Relaxed surfaces of AlIrTeO6 (P42nm)

Miller indices refer to the conventional cell with roughly a = 4.5 Å, c = 9.0 Å. A slab's termination, or an adsorbate's site, needn't be the most stable one. Unless it was free, the lattice is the bulk crystal's, which may come from another functional.

A (110) slab (8 Al, 8 Ir, 48 O and 8 Te atoms), relaxed in r2SCAN:
72
Lattice="6.4295 0 0 0 9.0762 0 0 0 26.5325" pbc="T T F"
O 0 0.018 7.17
O 0 3.021 7.202
O 0 6.081 7.327
Te 0 1.534 8.318
Te 3.215 6.043 8.338
O 1.998 1.372 8.356
O 4.432 1.372 8.356
Al 0 4.512 8.365
Ir 3.215 2.971 8.504
O 1.92 4.516 8.464
O 4.51 4.516 8.464
Ir 0 7.577 8.468
O 1.967 7.708 8.537
O 4.463 7.708 8.537
Al 3.215 0.01 8.676
O 0 3.01 9.646
O 0 0.081 9.726
O 0 5.949 9.734
O 3.215 5.967 10.342
O 3.215 0.074 10.465
O 3.215 3.031 10.453
Ir 0 3.012 11.64
Al 3.215 4.578 11.613
Te 0 6.05 11.644
Al 0 9.075 11.618
O 1.262 1.422 11.688
O 5.168 1.422 11.688
Te 3.215 1.523 11.739
O 1.289 4.58 11.651
O 5.141 4.58 11.651
Ir 3.215 7.534 11.672
O 1.197 7.586 11.67
O 5.233 7.586 11.67
O 3.215 3.093 12.848
O 3.215 5.937 12.911
O 3.215 0.025 12.978
O 0 0.025 13.554
O 0 5.937 13.622
O 0 3.093 13.684
O 1.953 1.422 14.844
O 4.476 1.422 14.844
Te 0 1.523 14.793
Ir 3.215 3.012 14.892
Al 0 4.578 14.919
O 1.926 4.58 14.882
O 4.503 4.58 14.882
Te 3.215 6.05 14.889
Ir 0 7.534 14.86
O 2.018 7.586 14.862
O 4.411 7.586 14.862
Al 3.215 9.075 14.915
O 0 0.074 16.067
O 0 3.031 16.08
O 0 5.967 16.191
O 3.215 0.081 16.807
O 3.215 5.949 16.799
O 3.215 3.01 16.887
Al 0 0.01 17.856
Ir 0 2.971 18.029
O 1.248 7.708 17.996
O 5.181 7.708 17.996
O 1.295 4.516 18.069
O 5.135 4.516 18.069
Ir 3.215 7.577 18.065
O 1.217 1.372 18.177
O 5.213 1.372 18.177
Te 3.215 1.534 18.215
Al 3.215 4.512 18.168
Te 0 6.043 18.194
O 3.215 6.081 19.206
O 3.215 3.021 19.33
O 3.215 0.018 19.363

A (211) slab (12 Al, 12 Ir, 72 O and 12 Te atoms), relaxed in r2SCAN with the first 46 atoms held:
108
Lattice="10.166 0 0 -4.0664 9.3012 0 0 0 27.2861" pbc="T T F"
Te 1.017 0.072 11.323
O 2.934 3.142 11.29
Te 4.066 4.723 11.323
O 5.285 6.246 11.398
O 0.619 4.864 11.471
O 7.522 1.685 11.797
O 2.874 0.311 11.904
Al 4.066 1.773 11.983
O 5.199 3.307 12.027
Al 7.116 6.424 11.983
O 0.611 1.773 12.19
O 3.427 8.072 12.538
Ir 7.116 3.488 12.641
O -1.218 6.513 12.589
Ir 0 8.138 12.641
O 5.259 0.484 12.679
O -3.427 8.123 12.763
O 3.447 5.232 13.112
Te 7.116 0.517 13.307
O -1.132 3.586 13.274
Te 0 5.167 13.307
O 1.218 6.691 13.382
O 6.719 5.309 13.455
O 3.456 2.13 13.781
O 8.974 0.755 13.888
Al 0 2.218 13.967
O 1.132 3.751 14.011
Al 3.05 6.868 13.967
O 6.71 2.218 14.174
O -0.639 8.517 14.522
Ir 3.05 3.932 14.625
O 4.881 6.958 14.573
Ir 6.1 8.583 14.625
O 1.192 0.929 14.663
O 2.672 8.567 14.747
O -0.619 5.676 15.096
Te 3.05 0.961 15.291
O 4.967 4.031 15.258
Te 6.1 5.612 15.291
O 2.652 5.753 15.439
O -2.848 7.135 15.366
O -0.611 2.574 15.765
O 4.907 1.2 15.872
Al 6.1 2.662 15.951
O 7.232 4.196 15.995
Al -1.017 7.313 15.951
O 5.41 3.959 7.346
O -2.641 8.886 7.492
O 5.481 0.816 7.824
O 3.257 2.344 8.118
Al 2.313 0.914 8.297
Al 5.265 5.514 8.311
O 6.997 5.839 8.43
O 1.432 7.217 8.536
Ir 5.063 2.58 8.645
Ir -2.027 7.493 8.662
O 4.637 7.083 8.772
O -0.745 8.948 9.017
O 1.249 4.323 9.225
Te 8.231 4.352 9.233
O 6.956 2.63 9.302
Te 1.171 8.893 9.287
O -0.868 6.02 9.494
O 4.687 4.365 9.565
O 1.361 1.277 9.792
O 3.049 9.17 9.783
Al 0.999 6.02 9.906
Al 8.082 1.396 10.134
O -0.875 2.795 10.12
O 4.789 1.328 10.214
O -2.639 7.618 10.545
O 9.352 0.017 10.58
O 2.875 6.067 10.601
Ir 4.118 7.643 10.555
Ir 0.992 3.083 10.652
O 0.78 7.717 10.844
O 7.504 4.781 11.054
O 2.663 2.644 16.11
O 0.802 7.476 16.492
O 5.525 8.975 16.488
O 7.3 1.362 16.594
Ir -0.999 4.32 16.615
Ir 2.024 9.074 16.613
O -1.452 9.035 16.769
O 5.461 6.136 17.017
O 3.297 7.694 17.209
O 0.877 4.364 17.251
Te 9.145 1.388 17.355
Te 2.044 6.103 17.355
O -1.334 6.182 17.446
Al 2.071 3.039 17.745
O 5.508 2.988 17.805
O 0.861 1.655 17.886
O 3.241 4.478 17.885
Al 5.055 7.799 17.99
O 8.751 3.097 18.115
O 5.486 0.204 18.355
Ir 2.003 0.089 18.598
Ir 5.056 4.848 18.558
O -3.265 7.751 18.635
O 8.792 0.19 18.735
O 3.106 1.821 18.731
O 6.842 4.962 19.091
O 4.523 6.514 19.232
Te -1.96 6.383 19.291
Te 4.985 1.846 19.377
O -1.033 8.116 19.589
O 4.679 3.671 20.05

A (101) slab (6 Al, 6 Ir, 36 O and 6 Te atoms), relaxed in r2SCAN with the first 18 atoms held:
54
Lattice="4.5464 0 0 0 10.1512 0 0 0 25.4776" pbc="T T F"
O 1.384 2.666 11.225
O 0.889 7.742 11.225
Al 2.273 1.007 11.388
Al 0 6.083 11.388
O 3.703 4.375 11.477
O 3.117 9.451 11.477
O 0.908 0.436 12.629
O 1.365 5.512 12.629
Ir 2.273 3.698 12.736
Ir 0 8.774 12.736
O 3.162 1.87 12.814
O 3.658 6.946 12.814
O 0.844 3.095 14.032
O 1.429 8.171 14.032
Te 0 1.344 14.099
Te 2.273 6.42 14.099
O 3.181 4.699 14.253
O 3.638 9.774 14.253
O 1.66 4.609 7.15
O 0.613 9.685 7.15
O 3.159 1.53 7.365
O 3.66 6.606 7.365
Al 2.317 3.017 7.624
Al 4.502 8.092 7.624
Ir 4.428 0.678 8.541
Ir 2.392 5.754 8.541
O 0.916 2.425 8.579
O 1.357 7.5 8.579
O 3.347 4 8.73
O 3.472 9.075 8.73
O 1.315 0.028 9.96
O 0.959 5.103 9.96
O 3.618 1.7 10.137
Te 0.048 3.398 10.057
O 3.201 6.776 10.137
Te 2.225 8.474 10.057
O 1.373 0.627 15.278
O 0.9 5.703 15.278
O 3.667 2.356 15.512
Al 0.032 4.032 15.499
O 3.152 7.432 15.512
Al 2.241 9.108 15.499
Ir 2.243 1.663 16.809
O 1.324 3.467 16.796
O 3.624 4.954 16.828
Ir 0.03 6.739 16.809
O 0.949 8.543 16.796
O 3.195 10.029 16.828
O 0.984 0.95 18.041
O 1.289 6.025 18.041
O 3.132 2.581 18.225
Te 2.381 4.425 18.249
O 3.688 7.656 18.225
Te 4.438 9.5 18.249

A (111) slab (8 Al, 8 Ir, 48 O and 8 Te atoms), relaxed in r2SCAN with the first 27 atoms held:
72
Lattice="6.4295 0 0 3.2148 9.6287 0 0 0 26.8656" pbc="T T F"
O 3.215 6.884 11.224
Te 6.43 3.564 11.41
O 3.215 0.335 11.533
Ir 3.215 4.972 11.909
O 5.236 5.011 11.923
O 7.623 5.011 11.923
O 6.43 0.059 12.313
Al 6.43 6.413 12.42
O 3.215 3.045 12.56
O 5.173 7.742 12.89
O 7.686 7.742 12.89
Te 3.215 7.842 12.925
O 6.43 2.811 13.221
Ir 6.43 9.25 13.424
O 3.215 6.027 13.645
O 1.931 1.105 13.95
O 4.499 1.105 13.95
Al 6.43 1.062 13.935
O 6.43 5.811 14.254
Te 3.215 2.49 14.441
O 3.215 8.891 14.563
Ir 6.43 3.899 14.939
O 2.021 3.938 14.953
O 4.408 3.938 14.953
O 6.43 8.614 15.344
Al 3.215 5.34 15.45
O 6.43 1.971 15.59
O 1.007 2.996 6.69
O 6.177 5.017 7.344
O 4.261 3.005 7.71
Ir 2.152 2.141 7.902
Al 6.053 3.223 7.864
O 6.421 7.945 8.196
Te 3.128 4.588 8.29
O 6.74 1.584 8.52
O 4.359 6.148 8.927
Ir 6.374 6.066 8.886
O 8.34 6.186 8.976
O 3.236 1.135 9.278
O 6.372 4.109 9.545
Al 3.178 7.434 9.53
O 4.447 8.837 9.742
O 8.449 8.879 9.73
Te 6.439 8.911 9.834
O 3.249 3.9 10.159
Ir 6.491 0.742 10.316
O 6.406 7.109 10.627
Al 3.248 2.132 10.913
O 5.171 2.173 10.911
O 1.311 2.185 10.954
O 4.468 6.659 15.898
O 8.391 6.659 15.898
Te 6.429 6.817 15.993
O 3.215 1.717 16.217
Ir 3.215 8.116 16.5
O 6.429 4.992 16.644
O 4.503 9.581 16.952
O 8.356 9.581 16.952
Al 6.43 9.541 17.074
O 3.215 4.702 17.189
Te 6.43 1.404 17.521
O 6.43 7.749 17.59
Ir 3.215 2.798 17.948
O 1.257 2.995 17.925
O 5.173 2.995 17.925
Al 6.429 4.517 18.393
O 3.215 7.465 18.387
O 3.215 1.025 18.564
Te 3.215 5.595 18.862
O 5.106 5.54 19.103
O 7.754 5.54 19.103
O 3.215 3.783 19.64
